Relaxed surfaces of Al7Cd3B12 (P31m)

Miller indices refer to the conventional cell with roughly a = 5.2 Å, c = 32.4 Å. A slab's termination, or an adsorbate's site, needn't be the most stable one. Unless it was free, the lattice is the bulk crystal's, which may come from another functional.

A (10-10) slab (63 Al, 108 B and 27 Cd atoms), relaxed in r2SCAN with the first 66 atoms held:
198
Lattice="5.171 0 0 0 32.0943 0 0 0 26.3362" pbc="T T F"
B 0.864 1.607 11.668
B 4.307 1.607 11.668
Al 2.586 3.19 11.668
B 0.864 4.79 11.668
B 4.306 4.797 11.668
B 0.864 8.015 11.668
B 4.306 7.993 11.668
Al 2.586 9.526 11.668
Al 4.293 11.779 11.668
Cd 0.858 14.306 11.668
Cd 4.311 17.237 11.668
Cd 0.869 20.06 11.668
Al 2.586 22.567 11.668
B 0.865 24.089 11.668
B 4.308 24.068 11.668
B 0.865 27.283 11.668
B 4.306 27.297 11.668
Al 2.586 28.893 11.668
B 0.864 30.476 11.668
B 4.307 30.476 11.668
Al 1.732 11.779 13.147
B 1.725 1.607 13.16
B 3.446 1.607 13.159
Al 0 3.193 13.161
B 1.725 4.797 13.158
B 3.446 4.79 13.159
Al 0 6.383 13.161
B 1.725 7.993 13.158
B 3.446 8.015 13.159
Al 0 9.584 13.161
Cd 3.449 14.306 13.164
Cd 1.723 17.237 13.162
Cd 3.444 20.06 13.155
Al 0 22.506 13.161
B 1.724 24.068 13.16
B 3.446 24.089 13.158
Al 0 25.705 13.161
B 1.725 27.297 13.159
B 3.446 27.283 13.158
Al 0 28.89 13.161
B 1.725 30.476 13.159
B 3.446 30.476 13.159
Al 0 32.086 13.161
B 0.861 1.607 14.656
B 4.31 1.607 14.655
Al 2.586 3.193 14.654
B 0.861 4.79 14.656
B 4.311 4.797 14.657
Al 2.586 6.383 14.654
B 0.861 8.015 14.655
B 4.311 7.993 14.657
Al 2.586 9.584 14.654
Al 4.317 11.779 14.668
Cd 0.864 14.306 14.651
Cd 4.308 17.237 14.652
Cd 0.858 20.06 14.66
Al 2.586 22.506 14.654
B 0.86 24.089 14.657
B 4.31 24.068 14.655
Al 2.586 25.705 14.654
B 0.86 27.283 14.656
B 4.311 27.297 14.656
Al 2.586 28.89 14.654
B 0.861 30.476 14.655
B 4.31 30.476 14.655
Al 2.586 32.086 14.654
Cd 3.467 20.492 6.635
Al 5.15 22.98 6.712
Al 0.001 3.252 7.035
Al 5.164 9.393 6.986
Al 5.168 28.898 7.04
Cd 2.102 17.92 7.082
B 1.773 23.892 7.245
B 1.801 1.795 7.289
B 3.37 1.802 7.288
B 1.803 4.707 7.29
B 3.367 4.696 7.287
B 3.371 8.349 7.287
B 1.809 8.388 7.297
B 3.343 23.858 7.264
B 1.797 27.461 7.279
B 3.364 27.453 7.283
B 1.802 30.343 7.292
B 3.37 30.346 7.292
Cd 3.228 15.292 7.405
Al 2.235 12.566 7.894
Cd 0.812 20.356 7.989
Al 2.579 6.5 8.424
Al 4.805 11.758 8.444
Al 2.576 25.683 8.449
Al 2.587 0.02 8.499
Cd 4.642 17.706 8.495
Cd 0.665 14.922 8.644
B 0.849 1.612 8.655
B 4.324 1.612 8.657
B 0.85 4.869 8.661
B 4.317 4.881 8.662
B 4.328 8.044 8.674
B 0.849 8.082 8.687
B 4.311 24.032 8.668
B 0.83 24.06 8.667
B 0.846 27.252 8.656
B 4.318 27.252 8.651
B 0.848 30.513 8.662
B 4.323 30.509 8.662
Al 2.583 3.25 8.777
Al 2.645 9.805 8.8
Al 2.528 22.448 8.759
Al 2.587 28.886 8.782
Cd 3.452 20.05 10.012
Al 5.169 3.217 10.15
Al 0.001 28.883 10.147
Al 0 0.003 10.16
B 1.73 1.602 10.187
B 3.443 1.599 10.185
B 1.73 4.834 10.192
B 3.441 4.829 10.191
Al 0.003 6.401 10.161
B 1.738 8.012 10.171
B 3.438 8.038 10.171
Al 5.167 9.59 10.178
Cd 3.444 14.088 10.153
Cd 1.858 17.427 10.17
Al 5.159 22.465 10.165
B 1.723 24.059 10.172
B 3.433 24.073 10.173
Al 5.163 25.696 10.151
B 1.727 27.269 10.185
B 3.439 27.263 10.186
B 1.729 30.498 10.191
B 3.442 30.497 10.192
Al 1.66 11.788 10.41
Al 1.569 11.856 16.004
B 1.733 1.604 16.137
B 3.438 1.606 16.138
Al 0.002 3.176 16.147
B 1.734 4.767 16.136
B 3.441 4.767 16.135
B 1.748 8 16.143
B 3.457 7.995 16.141
Cd 3.372 14.701 16.121
Cd 1.766 17.654 16.094
B 3.435 24.068 16.149
B 1.729 27.312 16.133
B 3.44 27.31 16.133
B 1.734 30.474 16.137
B 3.439 30.475 16.136
Al 0.012 9.515 16.199
Cd 3.556 20.225 16.246
Al 5.17 22.596 16.202
B 1.734 24.048 16.15
Al 0 28.901 16.152
Al 3.959 11.845 17.374
B 0.842 1.568 17.631
B 4.327 1.569 17.631
B 0.851 4.74 17.626
B 4.328 4.75 17.627
Al 2.605 6.319 17.63
B 0.877 7.908 17.636
B 4.361 7.915 17.637
Al 2.578 25.746 17.618
B 0.846 27.328 17.622
B 4.319 27.334 17.621
B 0.845 30.509 17.63
B 4.329 30.51 17.631
Al 2.587 32.084 17.628
Al 2.586 3.163 17.686
Al 2.614 9.455 17.719
B 0.85 24.101 17.656
B 4.311 24.121 17.653
Al 2.585 28.91 17.687
Al 2.607 22.549 17.836
Cd 4.912 17.939 18.425
Cd 5.074 14.972 18.642
Al 1.061 11.436 18.689
Cd 2.449 16.472 18.658
Cd 2.267 19.483 18.74
Cd 2.472 13.659 18.917
B 1.772 1.577 19.084
B 3.395 1.58 19.084
B 1.774 4.748 19.091
B 3.41 4.729 19.09
B 1.812 7.821 19.109
B 3.446 7.894 19.122
B 1.761 24.249 19.124
B 3.397 24.28 19.12
B 1.763 27.349 19.092
B 3.4 27.339 19.091
B 1.776 30.49 19.086
B 3.4 30.494 19.086
Al 0.001 32.08 19.129
Al 0.01 6.222 19.182
Cd 4.897 20.694 19.211
Al 5.168 25.926 19.233
Al 0.002 3.139 19.265
Al 5.168 28.938 19.27
Al 0.083 9.058 19.484
Al 5.155 23.254 19.742

A (10-11) slab (63 Al, 108 B and 27 Cd atoms), relaxed in r2SCAN with the first 77 atoms held:
198
Lattice="5.171 0 0 2.5855 32.4052 0 0 0 28.028" pbc="T T F"
Al 4.317 10.632 11.635
Al 5.171 21.465 11.625
B 1.722 0.354 11.694
B 3.449 0.354 11.694
B 3.446 23.033 11.841
B 6.895 23.013 11.84
Al 5.171 1.922 11.913
Cd 6.035 13.138 11.967
B 1.72 3.513 12.135
B 3.45 3.506 12.134
Al 5.171 24.633 12.067
B 3.446 26.197 12.283
B 6.896 26.21 12.285
Cd 4.308 16.041 12.374
Al 5.171 27.788 12.507
B 1.72 6.678 12.576
B 3.449 6.701 12.58
B 3.446 29.359 12.725
B 6.896 29.358 12.725
Al 5.171 8.196 12.788
Cd 6.029 18.835 12.772
Al 5.171 30.953 12.949
Al 1.707 10.428 13.1
Al 2.586 21.259 13.104
B 0.861 0.148 13.171
B 4.31 0.148 13.171
B 4.31 22.806 13.321
B 6.031 22.826 13.325
Al 2.586 1.718 13.392
Cd 3.444 12.931 13.449
Al 2.586 24.427 13.546
B 0.861 3.3 13.61
B 4.311 3.307 13.61
Al 2.586 4.878 13.832
B 4.311 26.003 13.768
B 6.031 25.99 13.767
Cd 1.725 15.834 13.854
Al 2.586 27.581 13.986
B 0.861 6.494 14.056
B 4.311 6.472 14.052
Cd 3.454 18.629 14.244
B 4.31 29.151 14.207
B 6.032 29.152 14.207
Al 2.586 8.048 14.275
Al 2.586 30.746 14.428
Al 4.317 10.224 14.564
Al 5.171 21.112 14.59
B 4.31 32.346 14.652
B 6.032 32.346 14.653
B 3.451 22.62 14.801
B 6.893 22.6 14.798
Al 5.171 1.512 14.87
Cd 6.035 12.724 14.93
B 1.725 3.1 15.094
B 3.446 3.093 15.093
B 3.45 25.784 15.242
B 6.892 25.797 15.244
Al 5.171 4.672 15.311
Cd 4.308 15.628 15.334
B 1.725 6.265 15.536
B 3.446 6.288 15.538
Al 5.171 27.378 15.465
Cd 6.029 18.424 15.716
B 3.449 28.946 15.684
B 6.893 28.945 15.683
Al 5.171 7.842 15.753
Al 1.732 10.014 16.071
Al 2.586 20.846 16.061
B 3.449 32.14 16.129
B 6.893 32.14 16.129
Al 2.586 1.303 16.348
B 4.31 22.394 16.275
B 6.031 22.414 16.277
Cd 3.449 12.519 16.403
Al 2.586 24.014 16.503
B 0.864 2.887 16.569
B 4.306 2.894 16.57
Al 2.594 22.757 6.794
Al 2.592 2.484 7.306
B 0.779 0.986 7.371
B 4.389 0.98 7.37
B 4.356 23.773 7.445
B 5.989 23.763 7.443
Cd 2.584 20.188 7.538
Al 2.588 25.449 7.581
B 0.794 3.881 7.749
B 4.395 3.897 7.755
B 4.354 26.862 7.896
B 5.991 26.858 7.897
Al 2.583 28.468 7.912
Al 2.636 8.547 8.003
B 0.827 7.488 8.238
B 4.431 7.463 8.25
B 4.356 29.947 8.319
B 5.987 29.949 8.321
Al 2.586 31.458 8.328
Cd 5.195 19.048 8.376
Cd 2.63 17.517 8.531
Al 5.178 21.923 8.528
B 1.739 0.694 8.717
B 3.43 0.696 8.717
Al 3.869 10.875 8.93
Cd 5.143 16.037 8.852
B 3.439 23.501 8.889
B 6.908 23.498 8.888
Al 5.168 2.264 9.024
Cd 5.353 13.114 9.041
B 1.74 3.92 9.143
B 3.444 3.916 9.139
Al 5.171 25.077 9.119
Al 5.197 5.492 9.157
Cd 2.717 14.422 9.244
B 3.433 26.638 9.351
B 6.91 26.64 9.35
Al 5.173 28.218 9.506
B 1.768 7.078 9.613
B 3.455 7.087 9.614
B 3.432 29.805 9.774
B 6.912 29.806 9.772
Al 5.225 8.664 9.928
Al 5.171 31.355 9.985
Al 2.596 21.776 10.11
B 0.855 0.533 10.229
B 4.315 0.529 10.231
Al 1.624 10.894 10.295
Al 2.585 2.128 10.405
B 4.318 23.207 10.362
B 6.026 23.194 10.357
B 0.858 3.717 10.66
B 4.319 3.725 10.662
B 4.317 26.42 10.822
B 6.027 26.415 10.822
Al 2.592 5.272 10.853
Al 2.586 28.003 11.025
B 0.866 6.881 11.106
B 4.335 6.872 11.099
Cd 1.766 16.644 11.118
Cd 3.414 19.188 11.051
Al 2.596 8.447 11.318
B 4.315 29.562 11.251
B 6.028 29.564 11.252
B 4.316 25.578 16.715
B 6.024 25.569 16.712
B 0.867 6.077 17.006
B 4.329 6.066 17
Cd 1.794 15.805 16.955
Al 2.586 27.166 16.979
B 4.315 28.77 17.15
B 6.024 28.772 17.148
Al 2.594 7.569 17.228
Al 4.256 9.812 17.438
Al 5.144 20.577 17.425
Al 2.586 30.359 17.397
Cd 3.337 18.408 17.503
B 4.326 31.919 17.612
B 6.016 31.918 17.613
Cd 6.011 12.154 17.813
B 3.424 22.205 17.765
B 6.909 22.183 17.76
Al 5.17 1.113 17.875
B 1.742 2.708 18.047
B 3.428 2.694 18.046
Cd 4.45 14.729 18.234
Al 5.168 23.779 18.225
B 3.435 25.364 18.226
B 6.904 25.368 18.23
Al 5.183 4.266 18.279
Al 5.172 27.027 18.355
B 1.768 5.817 18.473
B 3.456 5.848 18.479
Al 5.219 7.395 18.707
B 3.429 28.602 18.659
B 6.91 28.6 18.66
Al 1.74 9.535 18.973
Al 5.172 30.234 19.012
B 4.374 21.778 19.129
B 5.939 21.755 19.11
B 3.397 31.792 19.061
B 6.944 31.785 19.059
Cd 6.014 18.15 19.329
Al 2.577 20.762 19.446
Al 2.588 0.872 19.46
B 0.816 2.497 19.491
B 4.355 2.514 19.494
Cd 3.347 12.052 19.583
B 4.384 25.395 19.619
B 5.952 25.389 19.615
Al 2.588 3.997 19.77
Cd 1.758 14.498 19.78
B 4.396 5.678 19.937
B 0.856 5.701 19.955
Cd 3.459 16.868 20.013
B 4.391 28.323 20.004
B 5.949 28.325 20.004
Al 2.584 26.804 20.051
Al 4.215 9.409 20.212
Al 2.651 6.956 20.334
Cd 5.917 11.657 20.828

A (10-11) slab (105 Al, 180 B and 45 Cd atoms), relaxed in r2SCAN with the first 77 atoms held:
330
Lattice="5.171 0 0 2.5855 32.4052 0 0 0 36.8986" pbc="T T F"
Al 1.732 10.014 16.071
Al 2.586 20.846 16.061
B 3.449 32.14 16.129
B 6.893 32.14 16.129
Al 2.586 1.303 16.348
B 4.31 22.394 16.275
B 6.031 22.414 16.277
Cd 3.449 12.519 16.403
Al 2.586 24.014 16.503
B 0.864 2.887 16.569
B 4.306 2.894 16.57
B 4.311 25.591 16.72
B 6.031 25.578 16.718
Cd 1.723 15.422 16.809
Al 2.586 27.169 16.943
B 0.864 6.082 17.015
B 4.306 6.059 17.012
Al 2.586 7.578 17.224
Cd 3.444 18.216 17.207
B 4.31 28.739 17.16
B 6.032 28.74 17.16
Al 2.586 30.334 17.384
Al 4.293 9.809 17.535
Al 5.171 20.64 17.539
B 4.31 31.934 17.606
B 6.032 31.934 17.606
Al 5.171 1.099 17.827
B 3.446 22.207 17.761
B 6.895 22.187 17.756
Cd 6.029 12.312 17.884
B 1.725 2.688 18.046
B 3.446 2.681 18.045
Al 5.171 23.808 17.981
B 3.446 25.371 18.202
B 6.896 25.384 18.203
Al 5.171 4.259 18.268
Cd 4.311 15.215 18.289
Al 5.171 26.962 18.421
B 1.725 5.853 18.487
B 3.446 5.876 18.492
B 3.446 28.534 18.642
B 6.896 28.533 18.642
Al 5.171 7.429 18.71
Cd 6.04 18.01 18.679
Al 5.171 30.128 18.863
Al 1.732 9.605 18.999
Al 2.586 20.493 19.026
B 3.446 31.728 19.088
B 6.896 31.727 19.088
B 4.308 21.981 19.233
B 6.036 22.001 19.236
Al 2.586 0.893 19.305
Cd 3.449 12.106 19.366
B 0.861 2.474 19.528
B 4.311 2.481 19.53
Al 2.586 4.053 19.746
B 4.306 25.178 19.679
B 6.036 25.165 19.678
Cd 1.723 15.009 19.769
Al 2.586 26.759 19.9
B 4.311 5.646 19.971
B 0.861 5.669 19.973
B 4.307 28.327 20.119
B 6.035 28.327 20.119
Al 2.586 7.223 20.188
Cd 3.444 17.805 20.152
Al 4.317 9.395 20.506
Al 5.171 20.227 20.496
B 4.307 31.521 20.565
B 6.035 31.521 20.565
B 3.446 21.796 20.712
B 6.895 21.775 20.711
Al 5.171 0.684 20.783
Cd 6.035 11.9 20.838
Al 5.171 23.395 20.938
B 1.72 2.275 21.005
B 3.45 2.268 21.004
Al 2.605 22.633 6.884
Al 2.596 2.556 7.321
B 0.781 1.043 7.389
B 4.389 1.039 7.387
B 4.357 23.744 7.434
B 5.98 23.697 7.427
Al 2.594 25.421 7.623
B 0.799 3.957 7.762
B 4.403 3.974 7.769
Cd 2.923 20.075 7.759
B 4.361 26.864 7.907
B 5.994 26.858 7.908
Al 2.586 28.492 7.938
Al 2.65 8.686 8.068
B 0.824 7.633 8.292
B 4.433 7.585 8.285
Cd 5.542 18.855 8.342
B 4.363 29.975 8.339
B 5.986 29.978 8.341
Al 2.587 31.535 8.402
Cd 5.501 15.789 8.508
Cd 2.981 17.275 8.474
Al 5.143 21.883 8.528
Cd 2.998 14.234 8.552
B 1.741 0.754 8.732
B 3.431 0.755 8.731
Cd 5.659 12.907 8.834
B 3.43 23.54 8.886
B 6.911 23.518 8.882
Al 5.173 2.337 9.037
Al 5.173 25.076 9.108
B 1.746 3.993 9.156
B 3.451 3.987 9.154
Al 5.209 5.595 9.153
Al 3.605 11.086 9.151
B 3.437 26.658 9.358
B 6.915 26.653 9.357
Al 5.177 28.234 9.51
B 1.773 7.182 9.641
B 3.455 7.178 9.642
B 3.434 29.836 9.786
B 6.916 29.834 9.784
Al 5.163 8.8 9.998
Al 5.175 31.39 9.997
Al 2.593 21.791 10.082
B 0.856 0.573 10.241
B 4.316 0.572 10.242
B 6.023 23.198 10.345
Al 2.59 2.177 10.416
B 4.312 23.226 10.351
B 0.864 3.772 10.669
B 4.325 3.777 10.672
Al 1.425 11.019 10.667
B 4.32 26.434 10.828
B 6.029 26.423 10.829
Al 2.599 5.333 10.853
Cd 3.366 19.145 10.899
Cd 1.744 16.511 10.996
Al 2.589 28.021 11.031
B 4.341 6.936 11.117
B 0.869 6.954 11.123
B 4.319 29.581 11.261
B 6.029 29.584 11.263
Al 2.571 8.52 11.366
Al 5.145 21.449 11.58
B 1.722 0.375 11.707
B 3.45 0.373 11.705
Cd 5.729 13.614 11.788
B 3.439 23.026 11.825
B 6.895 23.008 11.828
Al 5.176 1.957 11.912
Al 4.084 10.778 11.906
B 1.725 3.546 12.14
B 3.458 3.535 12.136
Al 5.168 24.629 12.066
Cd 4.319 16.265 12.234
B 3.445 26.205 12.293
B 6.902 26.212 12.293
Cd 5.944 18.925 12.49
Al 5.174 27.792 12.508
B 1.735 6.706 12.586
B 3.457 6.721 12.59
B 3.446 29.372 12.733
B 6.899 29.371 12.732
Al 5.157 8.225 12.837
Al 5.17 30.973 12.957
Al 2.561 21.238 13.071
B 0.86 0.16 13.177
B 4.311 0.162 13.178
Al 1.598 10.485 13.319
Cd 3.229 13.214 13.288
B 4.308 22.785 13.309
B 6.025 22.803 13.308
Al 2.586 1.733 13.398
Al 2.582 24.417 13.54
B 0.865 3.313 13.616
B 4.315 3.316 13.617
Al 2.593 4.886 13.83
B 4.316 25.993 13.771
B 6.03 25.988 13.772
Cd 1.764 15.94 13.884
Al 2.588 27.582 13.986
B 0.866 6.489 14.064
B 4.32 6.474 14.058
Cd 3.4 18.674 14.13
B 4.313 29.158 14.211
B 6.031 29.16 14.211
Al 2.584 8.053 14.291
Al 2.586 30.76 14.437
Al 5.158 21.101 14.586
Al 4.273 10.275 14.65
B 4.31 32.352 14.656
B 6.032 32.353 14.656
B 3.447 22.607 14.792
B 6.892 22.584 14.79
Al 5.173 1.518 14.869
Cd 5.916 12.942 14.862
B 1.729 3.105 15.097
B 3.447 3.097 15.095
B 3.45 25.781 15.245
B 6.895 25.789 15.244
Al 5.174 4.671 15.315
Cd 4.336 15.82 15.337
B 1.731 6.267 15.54
B 3.449 6.285 15.541
Al 5.173 27.376 15.465
Cd 6.004 18.485 15.626
B 3.449 28.945 15.684
B 6.893 28.947 15.685
Al 5.163 7.842 15.759
B 3.444 24.962 21.156
B 6.895 24.973 21.159
Cd 4.387 15.241 21.325
B 1.728 5.438 21.442
B 3.452 5.455 21.441
Al 5.171 26.553 21.381
Al 5.187 6.941 21.619
B 3.444 28.13 21.589
B 6.895 28.129 21.589
Al 5.17 29.728 21.811
Al 1.721 9.254 21.905
Cd 6.021 17.732 21.852
Al 2.577 20.028 22.018
B 3.444 31.321 22.042
B 6.898 31.321 22.042
Cd 3.403 12.631 22.236
B 4.302 21.581 22.207
B 6.02 21.599 22.212
Al 2.587 0.488 22.26
Al 2.582 23.202 22.438
B 0.86 2.075 22.476
B 4.319 2.079 22.476
B 4.309 24.781 22.646
B 6.028 24.769 22.644
Al 2.592 3.648 22.697
B 4.321 5.235 22.912
B 0.867 5.261 22.914
Cd 1.771 15.111 22.912
Al 2.584 26.361 22.861
Al 2.586 6.832 23.117
B 4.308 27.933 23.067
B 6.03 27.936 23.067
Al 4.32 8.989 23.182
Al 2.584 29.539 23.293
Cd 3.453 17.563 23.534
Al 5.132 19.925 23.536
B 4.315 31.131 23.524
B 6.028 31.127 23.524
Al 5.174 0.3 23.738
B 1.708 21.379 23.699
B 3.422 21.411 23.703
Cd 5.948 12.307 23.759
B 1.736 1.887 23.955
B 3.451 1.879 23.954
B 3.448 24.585 24.127
B 6.887 24.597 24.129
Al 5.186 3.459 24.169
B 1.744 5.07 24.397
B 3.454 5.071 24.391
Al 5.168 26.185 24.352
B 3.445 27.765 24.544
B 6.891 27.762 24.544
Al 5.145 6.639 24.558
Cd 3.399 11.081 24.65
Cd 4.302 14.949 24.551
Al 1.521 8.885 24.703
B 3.442 30.957 24.997
B 6.902 30.956 24.997
Al 2.528 19.671 25.114
Al 2.591 0.112 25.222
B 4.289 21.224 25.187
B 5.992 21.233 25.188
B 0.865 1.695 25.423
B 4.326 1.698 25.423
Cd 6.038 17.256 25.357
Al 2.569 22.871 25.422
B 4.308 24.426 25.611
B 6.023 24.422 25.608
B 0.877 4.9 25.863
B 4.339 4.894 25.866
Al 2.583 26.022 25.859
Al 4.051 8.709 26.035
Cd 1.703 14.397 25.952
B 4.313 27.625 26.012
B 6.023 27.626 26.011
Al 2.584 6.405 26.076
Al 2.584 29.204 26.264
Al 5.049 19.491 26.54
B 6.018 30.749 26.485
B 4.324 30.752 26.483
Cd 1.281 11.288 26.596
Cd 4.091 12.92 26.724
B 1.702 21.101 26.681
B 3.391 21.126 26.691
Al 2.592 32.356 26.737
B 1.754 1.527 26.903
B 3.443 1.515 26.902
Al 5.196 3.084 27.128
Al 5.17 22.753 27.087
B 3.43 24.268 27.134
B 6.903 24.273 27.138
Al 5.171 25.93 27.233
B 1.781 4.665 27.346
B 3.464 4.659 27.337
Al 1.312 8.525 27.465
B 3.427 27.485 27.527
B 6.909 27.485 27.529
Al 5.175 6.182 27.595
Cd 3.063 17.459 27.68
Al 5.169 29.109 27.88
B 3.396 30.646 27.932
B 6.946 30.646 27.932
B 5.91 20.843 28.077
B 4.354 20.9 28.096
Cd 5.558 16.049 28.175
Al 5.178 32.136 28.336
B 0.834 1.324 28.353
B 4.371 1.342 28.354
B 4.381 24.336 28.526
B 5.952 24.329 28.524
Al 2.607 2.805 28.637
Al 2.556 20.01 28.587
Al 3.714 8.213 28.692
B 4.404 4.427 28.801
B 0.865 4.504 28.816
Cd 2.951 14.743 28.846
B 4.386 27.223 28.884
B 5.949 27.234 28.882
Al 2.58 25.732 28.952
Al 2.689 5.672 29.265
Cd 5.362 10.349 29.296
Cd 5.573 13.27 29.315
Cd 2.839 11.674 29.391

A (10-12) slab (63 Al, 108 B and 27 Cd atoms), relaxed in r2SCAN with the first 70 atoms held:
198
Lattice="5.171 0 0 0 33.3206 0 0 0 27.1577" pbc="T T F"
Al 2.586 7.971 11.341
Cd 0.858 18.922 11.291
B 1.725 3.016 11.505
B 3.446 3.009 11.503
Al 2.586 31.306 11.654
B 1.721 26.292 11.804
B 3.45 26.279 11.801
Al 0 4.543 11.934
Al 4.293 10.142 11.947
Cd 1.723 15.801 11.975
Al 2.586 21.277 11.954
B 0.861 32.862 12.09
B 4.31 32.862 12.089
Al 0 27.829 12.233
B 1.725 6.094 12.364
B 3.446 6.116 12.371
B 0.86 22.802 12.377
B 4.31 22.782 12.373
Al 2.586 1.069 12.514
Cd 0.858 12.576 12.626
Cd 3.444 18.517 12.74
B 1.722 29.354 12.659
B 3.449 29.355 12.659
Al 0 7.626 12.794
Al 2.586 24.358 12.814
B 0.861 2.606 12.946
B 4.311 2.613 12.948
B 0.86 25.879 13.236
B 4.311 25.891 13.24
Al 2.586 4.142 13.372
Al 1.732 9.744 13.371
Cd 4.311 15.399 13.414
Al 0 20.875 13.392
B 1.722 32.461 13.526
B 3.449 32.461 13.526
Al 2.586 27.425 13.67
B 0.861 5.714 13.812
B 4.311 5.691 13.807
B 1.724 22.38 13.813
B 3.446 22.399 13.82
Al 0 0.665 13.951
Cd 3.449 12.174 14.067
B 0.861 28.954 14.095
B 4.31 28.953 14.095
Al 2.586 7.225 14.232
Cd 0.869 18.118 14.172
Al 0 23.956 14.252
B 1.72 2.213 14.383
B 3.45 2.206 14.381
Al 2.586 30.504 14.529
B 1.725 25.489 14.682
B 3.446 25.476 14.679
Al 4.317 9.335 14.836
Al 2.586 20.532 14.846
Cd 1.723 14.998 14.853
B 0.861 32.06 14.962
B 4.31 32.06 14.962
Al 0 27.024 15.108
B 1.72 5.291 15.242
B 3.449 5.313 15.248
B 4.308 21.979 15.25
B 0.865 21.999 15.256
Al 2.586 0.267 15.39
Cd 0.864 11.774 15.498
B 1.725 28.551 15.536
B 3.446 28.552 15.536
Cd 3.444 17.718 15.604
Al 0 6.768 15.654
B 0.861 1.805 15.817
B 4.311 1.812 15.818
B 0.758 4.255 7.318
B 4.364 4.314 7.319
Al 5.163 23.064 7.362
Al 2.554 5.56 7.527
Al 0.017 32.587 7.499
B 0.782 27.627 7.625
B 4.392 27.628 7.625
B 1.818 0.489 7.837
B 3.445 0.592 7.792
Cd 4.823 20.461 7.797
Al 2.585 29.051 7.795
Al 5.101 2.225 7.947
Al 2.614 8.411 7.87
B 0.823 7.204 8.069
B 4.363 7.204 8.057
B 1.764 24.024 8.092
B 3.4 24.047 8.097
Al 1.254 10.688 8.154
Cd 2.347 13.188 8.324
Cd 4.882 17.704 8.323
Al 0.003 25.622 8.395
B 0.786 30.515 8.424
B 4.384 30.51 8.42
Cd 2.25 19.26 8.499
B 1.719 3.713 8.603
B 3.417 3.724 8.609
Cd 4.943 14.454 8.738
Cd 2.227 16.146 8.657
B 1.742 27.094 8.907
B 3.43 27.089 8.907
Al 2.615 22.105 8.968
Al 5.166 5.301 9.138
Al 3.875 10.83 9.111
B 0.861 0.375 9.242
B 4.325 0.335 9.251
Al 0.002 28.657 9.4
Al 2.59 1.841 9.517
B 1.752 6.862 9.478
B 3.441 6.87 9.495
B 0.845 23.628 9.508
B 4.322 23.644 9.512
Al 0.029 8.428 9.833
B 1.752 30.223 9.774
B 3.419 30.223 9.773
Al 2.578 25.161 9.924
B 0.846 3.378 10.07
B 4.31 3.381 10.069
Al 5.165 31.699 10.265
B 0.854 26.696 10.377
B 4.317 26.699 10.377
Al 0.011 21.715 10.519
B 1.742 33.29 10.675
B 3.444 33.276 10.669
Al 1.692 10.548 10.782
Cd 4.308 16.494 10.801
Al 2.588 28.237 10.764
B 0.854 6.523 10.949
B 4.321 6.505 10.937
B 1.725 23.156 10.927
B 3.444 23.154 10.926
Al 0.002 1.494 11.101
Cd 3.469 13.117 11.152
B 0.857 29.768 11.224
B 4.315 29.768 11.222
Al 0.001 30.118 15.936
B 0.86 25.106 16.111
B 4.308 25.111 16.112
Al 1.782 8.951 16.24
Cd 4.326 14.214 16.174
Al 2.584 3.324 16.276
Al 0.008 20.081 16.376
B 1.74 31.62 16.376
B 3.431 31.625 16.379
Al 2.585 26.672 16.588
B 0.853 4.932 16.685
B 4.315 4.905 16.684
B 1.73 21.596 16.689
B 3.44 21.592 16.69
Al 5.17 33.184 16.801
Cd 3.514 11.336 16.976
B 0.852 28.174 16.967
B 4.315 28.177 16.968
Al 2.612 6.411 17.078
Al 5.164 23.226 17.142
B 1.734 1.403 17.272
B 3.436 1.397 17.272
Al 4.45 8.559 17.626
B 1.739 24.741 17.568
B 3.428 24.738 17.563
Cd 2.573 16.111 17.843
Al 2.54 19.71 17.777
B 0.846 31.238 17.796
B 4.327 31.239 17.796
Al 5.16 2.979 17.948
Al 5.169 26.26 17.978
B 1.73 4.483 18.13
B 3.424 4.528 18.128
Cd 0.123 17.776 18.142
B 4.325 21.338 18.149
B 0.842 21.361 18.159
B 1.746 27.897 18.44
B 3.422 27.897 18.439
Al 0.079 6.176 18.478
Cd 1.028 10.611 18.502
B 0.804 0.99 18.664
B 4.365 0.994 18.669
Cd 5.165 15.042 18.865
Al 2.588 23.025 18.931
Al 5.166 29.359 18.86
Cd 2.416 13.345 19.044
B 0.813 24.396 18.982
B 4.349 24.398 18.986
Al 2.091 8.016 19.145
Al 2.585 33.298 19.13
B 1.791 31.172 19.226
B 3.383 31.171 19.226
B 1.805 20.946 19.513
B 3.36 20.908 19.497
B 0.773 4.399 19.554
B 4.377 4.472 19.558
Al 2.583 25.979 19.603
Al 0.002 32.383 19.576
B 0.782 27.375 19.73
B 4.384 27.37 19.731
Al 0.005 19.983 19.836
Cd 3.589 10.147 20.018
Al 2.547 5.383 20.088
Cd 4.945 12.583 20.193
